Relaxed structures from a DFT study of N on C's site next to interstitial N in SiC (P63mc); 4H polytype, on the quasi-cubic site of C

They can include metastable forms, forms that only their symmetry keeps from distorting, and reference structures, such as a clean host or a free molecule. Many lattices were held, and may come from another functional. Learned potentials proposed many of the starting structures, and made any amorphous part.

A supercell with the defect (79 C, 2 N and 80 Si atoms, charge +1, net moment 1 μB), relaxed in HSE06:
161
Lattice="-6.1558 10.6622 0 7.6948 -2.6655 -10.0772 -12.3116 -5.3311 0" pbc="T T T"
Si -7.697 -2.666 -10.07
Si 3.102 -0.035 -10.07
Si -4.619 2.656 -10.073
Si -1.649 2.493 -9.972
Si 1.648 2.503 -9.969
C 0.004 5.302 -8.264
C -6.154 -5.331 -8.185
C -3.076 -5.328 -8.188
C -7.692 -2.67 -8.178
C -4.62 -2.671 -8.185
C -1.539 -2.665 -8.188
C 1.544 -2.671 -8.189
C 4.622 -2.667 -8.191
C -9.24 0 -8.195
C -6.162 -0.003 -8.185
C -3.096 -0.013 -8.183
C 0.004 -0.009 -8.187
C 3.092 -0.013 -8.175
C -10.77 2.671 -8.195
C -7.698 2.664 -8.192
C -4.623 2.66 -8.183
C -6.153 5.331 -8.189
C -3.069 5.328 -8.197
C -1.577 2.618 -8.114
C 1.579 2.621 -8.11
Si -4.617 -6.216 -7.559
Si -6.154 -3.558 -7.552
Si -3.079 -3.553 -7.566
Si 0.002 -3.555 -7.57
Si -7.699 -0.892 -7.557
Si -4.629 -0.898 -7.555
Si -1.545 -0.883 -7.575
Si 1.547 -0.895 -7.557
Si -9.236 1.777 -7.562
Si -6.165 1.775 -7.557
Si -7.694 4.44 -7.566
Si -4.614 4.438 -7.566
Si -1.543 4.424 -7.577
Si 1.546 4.425 -7.575
Si -3.074 7.103 -7.562
Si 0.003 7.1 -7.577
Si 4.627 -0.895 -7.547
Si -3.112 1.755 -7.519
Si 0.001 1.757 -7.534
Si 3.109 1.752 -7.511
C -7.688 -6.224 -5.654
C -6.151 -3.556 -5.655
C -3.071 -3.544 -5.657
C -10.778 -0.888 -5.675
C -7.7 -0.89 -5.66
C -4.623 -0.89 -5.658
C -1.543 -0.858 -5.679
C 1.541 -0.886 -5.659
C -12.312 1.769 -5.679
C -9.236 1.778 -5.666
C -6.163 1.778 -5.66
C -10.773 4.443 -5.666
C -7.696 4.442 -5.671
C -4.617 4.447 -5.669
C -1.539 4.446 -5.677
C -6.164 7.12 -5.66
C -3.081 7.108 -5.665
C -9.218 -3.564 -5.63
C -3.098 1.779 -5.64
C 0 1.781 -5.65
Si -1.539 -2.617 -5.13
Si -9.235 5.325 -5.06
Si -6.154 5.328 -5.062
Si -9.224 -5.336 -5.026
Si -6.151 -5.331 -5.032
Si -10.766 -2.662 -5.04
Si -7.686 -2.664 -5.027
Si -4.619 -2.663 -5.042
Si -9.239 0.001 -5.044
Si -6.163 0.002 -5.039
Si -3.091 0.013 -5.046
Si 0.007 0.015 -5.049
Si -10.774 2.663 -5.045
Si -7.699 2.666 -5.038
Si -4.629 2.672 -5.033
Si -1.544 2.672 -5.042
Si -3.078 5.334 -5.042
Si -0.001 5.329 -5.045
Si -4.613 8.001 -5.047
Si -1.537 7.992 -5.044
N -1.538 -2.562 -3.284
C -10.77 -2.658 -3.151
C -12.317 0.005 -3.155
C -9.236 0.001 -3.153
C -3.07 0.014 -3.162
C -0.007 0.015 -3.163
C -13.858 2.665 -3.152
C -10.773 2.673 -3.155
C -1.542 2.681 -3.153
C -9.214 5.356 -3.165
C -6.175 5.359 -3.166
C -4.642 7.998 -3.151
C -9.231 -5.333 -3.14
C -7.68 -2.664 -3.141
C -4.589 -2.667 -3.147
C -6.153 0.001 -3.148
C -7.697 2.669 -3.143
C -4.626 2.683 -3.148
C -12.298 5.334 -3.141
C -3.091 5.34 -3.148
Si -7.695 6.336 -2.713
Si -10.762 -4.428 -2.521
Si -7.685 -4.443 -2.514
Si -12.31 -1.769 -2.521
Si -9.226 -1.773 -2.519
Si -6.145 -1.773 -2.513
Si -3.097 -1.731 -2.534
Si -13.856 0.89 -2.52
Si -10.775 0.889 -2.523
Si -7.696 0.886 -2.519
Si -4.623 0.904 -2.52
Si -1.538 0.914 -2.521
Si -15.391 3.556 -2.515
Si -12.313 3.553 -2.519
Si -9.229 3.555 -2.511
Si -6.169 3.563 -2.507
Si -3.083 3.564 -2.517
Si -10.752 6.216 -2.505
Si -4.636 6.221 -2.508
Si -6.131 8.933 -2.536
N -7.69 6.863 -1.126
C -3.102 -1.686 -0.653
C -6.121 8.989 -0.653
C -10.751 -4.41 -0.628
C -12.311 -1.779 -0.625
C -9.222 -1.777 -0.624
C -6.14 -1.791 -0.622
C -13.858 0.887 -0.622
C -10.79 0.853 -0.626
C -7.692 0.863 -0.624
C -4.618 0.886 -0.627
C -1.536 0.915 -0.627
C -15.399 3.548 -0.624
C -12.319 3.544 -0.622
C -9.277 3.45 -0.618
C -6.121 3.464 -0.616
C -3.078 3.558 -0.62
C -13.843 6.214 -0.62
C -10.743 6.199 -0.608
C -4.646 6.209 -0.609
C -7.696 5.726 -0.343
Si -7.689 8.217 -0.067
Si -12.288 -5.262 -0.004
Si -13.849 -2.651 0.001
Si -7.688 -2.67 -0.003
Si -10.762 -2.649 -0.003
Si -12.324 -0.014 -0.002
Si -9.236 -0.01 -0.006
Si -6.15 -0.013 -0.003
Si -3.088 0.051 -0.001
Si -10.81 2.609 0.001
Si -7.694 2.627 0
Si -13.861 2.662 0.001
Si -15.388 5.331 -0.004
Si -10.752 7.991 -0.005
Si -4.633 8 -0.004
